Relaxed point defects in AgCu3In4Te8 (P1)

Each is one defect in a periodic cell, named by the atoms that it adds and removes. Nearby atoms may have rearranged, and its site needn't be the most stable one. Unless it was free, the lattice is the bulk crystal's, which may come from another functional.

One interstitial Cl atom (Ag3ClCu9In12Te24, charge +1), loosely relaxed in HSE06:
49
Lattice="-9.3816 -7.0027 -0.0243 -9.383 7.0034 0.0248 3.1276 -1.3808 -11.2093" pbc="T T T"
Ag -9.312 -1.417 -11.195
Ag -3.18 -1.441 -11.183
Te -1.429 -3.509 -10.656
Te -7.683 -3.534 -10.609
Te -4.742 3.497 -10.459
In -9.377 -5.566 -9.762
In -3.13 -5.53 -9.797
In -6.373 1.36 -9.72
Te -10.868 -0.668 -9.051
Te -4.607 -0.646 -8.948
Te 1.731 -0.607 -8.944
In -6.216 -2.835 -8.354
In -0.025 -2.688 -8.401
In -12.505 -2.787 -8.332
Te -10.935 -4.907 -7.536
Te -4.6 -4.939 -7.498
Te -7.948 2.097 -7.419
Cu -9.283 -0.111 -7.125
Cu -3.197 0.204 -6.952
Cu -6.243 -6.854 -6.911
Te -14.373 -2.07 -6.36
Te -1.721 -1.83 -6.368
Te -7.978 -2.139 -6.309
Cu -2.973 -3.942 -5.746
Cu -9.411 -4.17 -5.603
Cu -6.285 2.835 -5.568
Te -10.482 1.277 -5.383
Te -7.829 -6.124 -5.022
Te -4.748 0.837 -5.008
In -6.224 -1.421 -4.242
In 0.017 -1.326 -4.232
In -13.072 -2.024 -3.945
Cl -12.176 0.345 -3.749
Te -4.458 -3.516 -3.607
Te -10.828 -3.578 -3.511
Te -7.54 3.667 -3.469
In -9.18 1.539 -2.858
In -3.143 1.322 -2.767
In -15.583 1.429 -2.804
Te -7.909 -0.812 -2.094
Te -1.612 -0.845 -2.018
Te -14.384 -0.891 -1.767
Cu -9.437 -2.807 -1.482
Cu -12.525 4.15 -1.475
Cu -6.442 4.066 -1.186
Te -7.884 -4.733 -0.774
Te -11.008 2.172 -0.806
Te -4.792 2.165 -0.668
Ag -9.366 -6.918 -0.025

One interstitial Cl atom (Ag3ClCu9In12Te24, atomic moments summing to 0.8 μB), relaxed in HSE06:
49
Lattice="-9.3816 -7.0027 -0.0243 -9.383 7.0034 0.0248 3.1276 -1.3808 -11.2093" pbc="T T T"
Ag -9.454 -1.344 -11.182
Ag -3 -1.263 -11.063
Te -4.614 3.575 -10.651
Te -1.47 -3.496 -10.645
Te -7.773 -3.545 -10.416
In -3.237 -5.486 -9.828
In -6.273 1.508 -9.785
In -9.427 -5.627 -9.723
Te 1.658 -0.689 -8.958
Te -10.924 -0.575 -9.018
Te -4.636 -0.617 -8.959
In -12.554 -2.741 -8.398
In -6.275 -2.768 -8.254
In -9.411 4.18 -8.331
Te -11.038 -4.934 -7.563
Te -4.702 -4.94 -7.512
Te -7.812 2.056 -7.518
Cu -6.24 -6.947 -6.972
Cu -9.387 0.08 -7.028
Cu -3.161 0.065 -6.943
Te -14.297 -2.075 -6.329
Te -1.8 -2.055 -6.336
Te -8.082 -2.044 -6.276
Cu -9.394 -4.202 -5.73
Cu -3.109 -4.157 -5.632
Cu -6.281 2.863 -5.598
Te -7.887 -6.189 -5.136
Te -4.756 0.834 -5.083
Te -10.946 0.861 -5.146
In -6.225 -1.394 -4.297
In -0.033 -1.385 -4.272
In -12.52 -1.33 -4.254
Te -10.864 -3.631 -3.711
Te -4.551 -3.505 -3.578
Te -7.685 3.54 -3.542
In -6.376 -5.506 -2.906
In -9.392 1.406 -2.857
In -3.186 1.36 -2.847
Cl -10.895 -0.843 -2.091
Te -1.67 -0.823 -2.073
Te -14.295 -0.71 -2.105
Te -7.64 -0.684 -2.026
Cu -9.478 -2.566 -1.651
Cu -3.196 -2.811 -1.5
Cu -6.337 4.244 -1.482
Te -8.07 -4.619 -0.835
Te -4.761 2.313 -0.754
Te -11.029 2.294 -0.733
Ag -9.425 -6.927 -0.062

One interstitial Cl atom (Ag3ClCu9In12Te24, charge -1), relaxed in HSE06:
49
Lattice="-9.3816 -7.0027 -0.0243 -9.383 7.0034 0.0248 3.1276 -1.3808 -11.2093" pbc="T T T"
Ag -9.485 -1.326 -11.198
Ag -3.048 -1.297 -11.146
Te -1.494 -3.5 -10.614
Te -4.59 3.55 -10.624
Te -7.762 -3.528 -10.514
In -9.405 -5.601 -9.774
In -3.203 -5.554 -9.808
In -6.262 1.514 -9.767
Te 1.652 -0.686 -8.968
Te -10.883 -0.609 -8.978
Te -4.63 -0.627 -8.984
In -12.54 -2.758 -8.375
In -6.293 -2.776 -8.319
In -9.415 4.189 -8.33
Te -10.99 -4.934 -7.582
Te -4.718 -4.935 -7.537
Te -7.801 2.075 -7.515
Cu -6.248 -6.955 -6.975
Cu -9.327 0.061 -7.017
Cu -3.15 0.086 -6.98
Te -14.288 -2.073 -6.319
Te -8.044 -2.069 -6.284
Te -1.801 -2.035 -6.337
Cu -9.408 -4.194 -5.689
Cu -3.133 -4.136 -5.653
Cu -6.275 2.865 -5.584
Te -10.943 0.893 -5.216
Te -7.884 -6.182 -5.129
Te -4.745 0.829 -5.099
In -6.216 -1.388 -4.268
In -0.035 -1.375 -4.258
In -12.493 -1.298 -4.238
Te -10.835 -3.574 -3.661
Te -4.539 -3.516 -3.566
Te -7.715 3.522 -3.547
In -6.375 -5.527 -2.87
In -9.444 1.386 -2.874
In -3.149 1.401 -2.886
Cl -11.01 -0.656 -2.167
Te -14.345 -0.763 -2.114
Te -1.674 -0.801 -2.06
Te -7.713 -0.709 -2.07
Cu -9.484 -2.636 -1.572
Cu -3.211 -2.782 -1.478
Cu -6.366 4.194 -1.484
Te -8.006 -4.665 -0.78
Te -4.758 2.282 -0.771
Te -11.021 2.342 -0.704
Ag -9.383 -6.944 -0.047
